Relaxed structures from a DFT study of benzotriazole adsorbed on amorphous Al2O3 with 7.2 OH per nm²

They can include metastable forms and reference structures, such as a clean host or a free molecule. Learned potentials proposed many of the starting structures, and made any amorphous part.

A slab (Al36C6H19N3O61), relaxed in r2SCAN+rVV10 with the first 52 atoms held:
125
Lattice="10.3634 0 0 -0.0736 10.699 0 0 0 33" pbc="T T F"
H 0.559 4.656 5
H 9.607 0.713 5.199
H 5.632 10.403 5.731
O 0.467 5.129 5.829
O 9.748 10.666 5.761
H 9.216 6.821 6.071
O 5.081 10.394 6.52
H 5.85 3.325 6.611
H 1.074 0.032 6.696
O 8.667 6.339 6.703
O 9.895 2.857 6.856
O 7.309 9.059 6.923
O 7.394 1.112 7.008
O 5.21 2.731 7.013
O 2.407 3.369 7.13
Al 9.449 4.684 7.081
Al 1.776 5.05 7.104
O 2.843 6.349 7.106
Al 8.641 10.293 7.097
O 1.708 0.529 7.281
Al 1.059 2.227 7.485
Al 5.694 1.061 7.626
O 7.882 4.029 7.639
O 9.609 8.793 7.656
Al 5.698 9.097 7.78
Al 8.473 2.212 7.85
Al 8.071 7.673 7.858
O 3.776 9.044 8.201
Al 3.864 3.176 8.336
O 0.419 4.942 8.326
O 9.387 0.712 8.424
Al 3.141 7.388 8.432
O 4.031 1.361 8.509
O 6.329 7.542 8.528
Al 2.936 10.63 8.5
O 5.972 10.427 8.972
Al 6.879 4.149 9.114
O 0.801 2.328 9.245
O 5.134 4.168 9.174
Al 10.305 8.272 9.16
O 1.593 7.613 9.329
O 9.011 7.104 9.36
O 7.605 2.534 9.503
O 2.728 4.054 9.619
Al 0.226 0.58 9.739
O 4.096 6.629 9.674
Al 0.954 4.024 9.782
O 1.936 10.629 9.955
O 7.274 5.504 10.122
Al 5.875 6.843 10.183
O 9.971 9.604 10.252
Al 4.009 4.947 10.604
Al 5.897 10.123 10.64
Al 8.889 5.937 10.719
O 10.046 4.54 10.951
Al 8.036 1.82 11.083
Al 1.993 7.261 11.075
O 9.756 1.319 11.214
O 6.392 8.458 11.179
O 2.465 5.637 11.549
O 4.397 10.523 11.514
O 6.884 0.573 11.577
O 5.215 5.981 11.629
O 0.267 7.42 11.65
O 4.539 3.54 11.739
Al 2.558 10.395 11.68
Al 10.112 9.121 11.893
O 2.731 8.539 12.054
O 7.7 3.122 12.198
O 2.326 1.422 12.337
O 8.614 5.936 12.533
O 0.89 10.226 12.541
Al 0.414 1.213 12.709
Al 6.047 3.341 12.745
Al 3.519 2.59 12.826
Al 9.598 4.364 12.821
Al 7.085 8.491 12.856
Al 5.373 0.233 13.032
O 8.833 8.66 12.976
O 0.287 2.924 13.338
Al 2.264 5.343 13.289
Al 5.144 6.133 13.353
Al 9.947 7.01 13.433
O 5.098 1.905 13.501
O 0.553 5.506 13.535
H 1.221 3.264 13.638
O 2.643 3.737 13.788
O 3.462 6.587 13.835
O 6.504 7.158 13.783
O 6.634 9.988 13.783
O 9.443 0.91 13.938
O 6.054 4.686 13.868
Al 2.833 8.32 13.918
O 3.898 9.936 13.941
O 0.964 8.081 14.183
O 8.659 4.13 14.414
Al 7.59 5.612 14.374
Al 8.081 10.63 14.626
H 0.587 8.788 14.722
Al 9.205 2.502 14.883
O 8.934 6.776 14.942
H 3.85 10.137 14.886
H 8.685 7.633 15.347
O 7.669 1.518 15.404
H 6.865 1.837 15.813
O 3.015 8.488 15.765
O 8.597 9.403 15.756
N 5.435 6.267 15.996
N 6.675 5.926 16.246
H 2.239 8.138 16.209
O 10.196 2.465 16.292
H 0.518 3.125 16.392
H 4.164 7.764 16.5
H 8.727 9.634 16.677
N 5.056 7.231 16.81
C 7.124 6.694 17.292
H 9.16 6.071 17.655
C 6.079 7.562 17.651
C 8.359 6.738 17.942
C 6.221 8.518 18.656
C 8.498 7.683 18.939
H 5.416 9.19 18.925
C 7.45 8.562 19.285
H 9.438 7.759 19.473
H 7.617 9.289 20.071

A slab (Al36C6H19N3O61), relaxed in r2SCAN+rVV10 with the first 52 atoms held:
125
Lattice="10.3634 0 0 -0.0736 10.699 0 0 0 33" pbc="T T F"
H 0.559 4.656 5
H 9.607 0.713 5.199
H 5.632 10.403 5.731
O 0.467 5.129 5.829
O 9.748 10.666 5.761
H 9.216 6.821 6.071
O 5.081 10.394 6.52
H 5.85 3.325 6.611
H 1.074 0.032 6.696
O 8.667 6.339 6.703
O 9.895 2.857 6.856
O 7.309 9.059 6.923
O 7.394 1.112 7.008
O 5.21 2.731 7.013
O 2.407 3.369 7.13
Al 9.449 4.684 7.081
Al 1.776 5.05 7.104
O 2.843 6.349 7.106
Al 8.641 10.293 7.097
O 1.708 0.529 7.281
Al 1.059 2.227 7.485
Al 5.694 1.061 7.626
O 7.882 4.029 7.639
O 9.609 8.793 7.656
Al 5.698 9.097 7.78
Al 8.473 2.212 7.85
Al 8.071 7.673 7.858
O 3.776 9.044 8.201
Al 3.864 3.176 8.336
O 0.419 4.942 8.326
O 9.387 0.712 8.424
Al 3.141 7.388 8.432
O 4.031 1.361 8.509
O 6.329 7.542 8.528
Al 2.936 10.63 8.5
O 5.972 10.427 8.972
Al 6.879 4.149 9.114
O 0.801 2.328 9.245
O 5.134 4.168 9.174
Al 10.305 8.272 9.16
O 1.593 7.613 9.329
O 9.011 7.104 9.36
O 7.605 2.534 9.503
O 2.728 4.054 9.619
Al 0.226 0.58 9.739
O 4.096 6.629 9.674
Al 0.954 4.024 9.782
O 1.936 10.629 9.955
O 7.274 5.504 10.122
Al 5.875 6.843 10.183
O 9.971 9.604 10.252
Al 4.009 4.947 10.604
Al 5.899 10.117 10.639
Al 8.894 5.934 10.703
O 10.047 4.539 10.95
Al 8.021 1.815 11.083
Al 1.986 7.269 11.087
O 9.744 1.321 11.211
O 6.377 8.443 11.189
O 4.396 10.518 11.487
O 6.895 0.555 11.573
O 2.471 5.651 11.567
O 5.231 5.974 11.623
O 4.526 3.563 11.738
O 0.255 7.408 11.661
Al 2.559 10.383 11.699
Al 10.087 9.112 11.898
O 2.727 8.531 12.076
O 7.662 3.123 12.188
O 2.304 1.419 12.319
O 8.595 5.906 12.52
O 0.875 10.211 12.536
Al 0.397 1.189 12.705
Al 3.493 2.592 12.791
Al 6.019 3.334 12.756
Al 9.641 4.334 12.807
Al 7.053 8.49 12.872
Al 5.334 0.233 13.031
O 8.803 8.604 12.96
O 0.284 2.896 13.331
Al 2.253 5.369 13.314
Al 5.112 6.142 13.33
O 5.073 1.916 13.458
O 0.526 5.484 13.532
Al 9.943 7.015 13.461
H 1.222 3.247 13.631
O 2.618 3.74 13.75
O 6.478 7.138 13.818
O 6.595 9.977 13.776
O 9.412 0.888 13.939
O 6.037 4.706 13.895
O 3.48 6.59 13.873
O 3.812 10.049 13.893
Al 2.811 8.358 13.966
Al 7.624 5.613 14.106
O 0.958 8.011 14.177
O 8.639 4.111 14.38
Al 8.029 10.627 14.653
H 3.65 10.466 14.761
Al 9.143 2.47 14.853
O 8.84 6.719 14.951
H 0.856 8.24 15.112
H 8.557 7.576 15.339
O 7.613 1.513 15.399
O 2.774 8.549 15.737
H 6.754 1.663 15.844
O 8.453 9.364 15.772
N 3.812 1.269 16.235
H 1.843 1.984 16.197
O 10.316 2.419 16.157
H 3.442 9.029 16.225
N 2.838 2.191 16.355
N 4.959 1.831 16.492
H 8.923 9.599 16.573
C 3.362 3.397 16.68
H 1.761 4.866 16.71
C 4.741 3.151 16.779
C 2.819 4.673 16.841
H 10.172 2.974 16.924
C 5.635 4.184 17.084
C 3.714 5.686 17.116
H 6.7 3.995 17.168
C 5.101 5.444 17.246
H 3.346 6.703 17.183
H 5.755 6.28 17.466

A slab (Al36C6H19N3O61), relaxed in r2SCAN+rVV10 with the first 52 atoms held:
125
Lattice="10.3634 0 0 -0.0736 10.699 0 0 0 33" pbc="T T F"
H 0.559 4.656 5
H 9.607 0.713 5.199
H 5.632 10.403 5.731
O 0.467 5.129 5.829
O 9.748 10.666 5.761
H 9.216 6.821 6.071
O 5.081 10.394 6.52
H 5.85 3.325 6.611
H 1.074 0.032 6.696
O 8.667 6.339 6.703
O 9.895 2.857 6.856
O 7.309 9.059 6.923
O 7.394 1.112 7.008
O 5.21 2.731 7.013
O 2.407 3.369 7.13
Al 9.449 4.684 7.081
Al 1.776 5.05 7.104
O 2.843 6.349 7.106
Al 8.641 10.293 7.097
O 1.708 0.529 7.281
Al 1.059 2.227 7.485
Al 5.694 1.061 7.626
O 7.882 4.029 7.639
O 9.609 8.793 7.656
Al 5.698 9.097 7.78
Al 8.473 2.212 7.85
Al 8.071 7.673 7.858
O 3.776 9.044 8.201
Al 3.864 3.176 8.336
O 0.419 4.942 8.326
O 9.387 0.712 8.424
Al 3.141 7.388 8.432
O 4.031 1.361 8.509
O 6.329 7.542 8.528
Al 2.936 10.63 8.5
O 5.972 10.427 8.972
Al 6.879 4.149 9.114
O 0.801 2.328 9.245
O 5.134 4.168 9.174
Al 10.305 8.272 9.16
O 1.593 7.613 9.329
O 9.011 7.104 9.36
O 7.605 2.534 9.503
O 2.728 4.054 9.619
Al 0.226 0.58 9.739
O 4.096 6.629 9.674
Al 0.954 4.024 9.782
O 1.936 10.629 9.955
O 7.274 5.504 10.122
Al 5.875 6.843 10.183
O 9.971 9.604 10.252
Al 4.009 4.947 10.604
Al 5.899 10.116 10.643
Al 8.883 5.942 10.717
O 10.047 4.545 10.952
Al 8.031 1.81 11.079
Al 1.995 7.266 11.079
O 9.757 1.32 11.229
O 6.375 8.441 11.199
O 4.395 10.539 11.498
O 6.902 0.553 11.572
O 2.474 5.643 11.563
O 5.234 5.967 11.615
O 4.515 3.548 11.75
O 0.278 7.436 11.666
Al 2.56 10.388 11.685
Al 10.094 9.132 11.896
O 2.755 8.528 12.05
O 7.672 3.107 12.189
O 2.314 1.425 12.336
O 8.611 5.956 12.525
O 0.895 10.216 12.528
Al 0.424 1.196 12.724
Al 6.03 3.343 12.74
Al 3.504 2.587 12.834
Al 9.624 4.384 12.807
Al 7.069 8.472 12.883
Al 5.343 0.224 13.042
O 8.815 8.656 12.966
Al 2.267 5.35 13.306
Al 5.152 6.123 13.324
O 0.27 2.908 13.385
Al 9.969 7.032 13.437
O 5.094 1.912 13.502
O 0.548 5.495 13.527
H 1.229 3.262 13.662
O 2.605 3.724 13.794
O 6.613 9.976 13.777
O 6.033 4.686 13.878
O 3.508 6.548 13.86
O 6.487 7.14 13.853
Al 2.866 8.311 13.916
O 3.88 9.987 13.904
O 9.478 0.88 14
O 1.024 8.027 14.168
O 8.645 4.149 14.345
Al 7.604 5.64 14.331
Al 8.045 10.63 14.629
Al 9.14 2.51 14.796
O 8.947 6.806 14.94
H 3.877 10.018 14.879
H 0.957 8.109 15.129
O 7.574 1.569 15.274
H 8.662 7.649 15.35
H 6.687 1.897 15.432
O 3.024 8.523 15.699
O 8.434 9.44 15.83
H 3.569 7.875 16.148
N 7.068 5.367 16.289
O 9.81 2.732 16.406
H 0.322 3.116 16.476
H 9.031 9.687 16.537
H 8.575 4.001 16.807
N 6.021 5.864 16.861
N 7.729 4.532 17.113
C 5.97 5.342 18.122
C 7.067 4.474 18.292
H 4.2 6.208 19.014
C 5.041 5.54 19.148
C 7.279 3.767 19.477
H 8.118 3.093 19.598
C 5.251 4.845 20.319
C 6.351 3.973 20.477
H 4.557 4.962 21.142
H 6.465 3.447 21.417

A slab (Al36C6H19N3O61), relaxed in r2SCAN+rVV10 with the first 52 atoms held:
125
Lattice="10.3634 0 0 -0.0736 10.699 0 0 0 33" pbc="T T F"
H 0.559 4.656 5
H 9.607 0.713 5.199
H 5.632 10.403 5.731
O 0.467 5.129 5.829
O 9.748 10.666 5.761
H 9.216 6.821 6.071
O 5.081 10.394 6.52
H 5.85 3.325 6.611
H 1.074 0.032 6.696
O 8.667 6.339 6.703
O 9.895 2.857 6.856
O 7.309 9.059 6.923
O 7.394 1.112 7.008
O 5.21 2.731 7.013
O 2.407 3.369 7.13
Al 9.449 4.684 7.081
Al 1.776 5.05 7.104
O 2.843 6.349 7.106
Al 8.641 10.293 7.097
O 1.708 0.529 7.281
Al 1.059 2.227 7.485
Al 5.694 1.061 7.626
O 7.882 4.029 7.639
O 9.609 8.793 7.656
Al 5.698 9.097 7.78
Al 8.473 2.212 7.85
Al 8.071 7.673 7.858
O 3.776 9.044 8.201
Al 3.864 3.176 8.336
O 0.419 4.942 8.326
O 9.387 0.712 8.424
Al 3.141 7.388 8.432
O 4.031 1.361 8.509
O 6.329 7.542 8.528
Al 2.936 10.63 8.5
O 5.972 10.427 8.972
Al 6.879 4.149 9.114
O 0.801 2.328 9.245
O 5.134 4.168 9.174
Al 10.305 8.272 9.16
O 1.593 7.613 9.329
O 9.011 7.104 9.36
O 7.605 2.534 9.503
O 2.728 4.054 9.619
Al 0.226 0.58 9.739
O 4.096 6.629 9.674
Al 0.954 4.024 9.782
O 1.936 10.629 9.955
O 7.274 5.504 10.122
Al 5.875 6.843 10.183
O 9.971 9.604 10.252
Al 4.009 4.947 10.604
Al 5.9 10.124 10.646
Al 8.895 5.941 10.706
O 10.042 4.545 10.945
Al 8.029 1.816 11.081
Al 1.977 7.262 11.082
O 9.75 1.32 11.211
O 6.38 8.447 11.198
O 4.401 10.517 11.515
O 6.906 0.557 11.571
O 2.465 5.643 11.557
O 5.224 5.978 11.625
O 0.24 7.394 11.642
O 4.528 3.556 11.742
Al 2.561 10.382 11.688
Al 10.095 9.104 11.896
O 2.717 8.528 12.07
O 7.671 3.13 12.183
O 2.322 1.41 12.332
O 8.589 5.906 12.527
O 0.879 10.211 12.529
Al 0.418 1.197 12.699
Al 3.508 2.585 12.811
Al 6.026 3.331 12.754
Al 9.626 4.332 12.798
Al 7.057 8.497 12.884
O 8.812 8.607 12.971
Al 5.343 0.221 13.068
O 0.301 2.915 13.278
Al 2.251 5.351 13.296
Al 5.108 6.146 13.331
O 5.09 1.913 13.475
O 0.53 5.495 13.531
Al 9.929 7.007 13.46
H 1.218 3.252 13.614
O 2.64 3.741 13.773
O 6.473 7.142 13.823
O 6.643 9.998 13.794
O 6.03 4.705 13.888
O 3.458 6.584 13.862
O 3.883 9.982 13.929
O 9.47 0.905 13.957
Al 2.81 8.345 13.956
Al 7.614 5.602 14.126
O 0.922 8.044 14.168
O 8.642 4.1 14.376
Al 8.095 10.625 14.658
Al 9.192 2.479 14.888
H 0.621 8.645 14.863
H 3.814 10.187 14.88
O 8.839 6.703 14.958
H 8.577 7.561 15.354
O 7.721 1.477 15.481
O 2.937 8.647 15.706
O 8.624 9.351 15.734
H 6.882 1.632 15.982
O 0.047 2.591 16.14
H 2.284 2.496 16.251
H 2.408 8.121 16.303
N 4.121 1.593 16.422
N 3.275 2.636 16.452
H 0.018 3.404 16.648
H 2.563 5.468 16.583
N 5.322 2.026 16.663
C 3.944 3.795 16.687
C 3.585 5.143 16.739
H 8.774 9.586 16.651
C 5.277 3.382 16.841
H 4.383 7.108 16.947
C 4.608 6.048 16.954
C 6.301 4.301 17.089
C 5.945 5.633 17.139
H 7.326 3.973 17.225
H 6.702 6.387 17.323
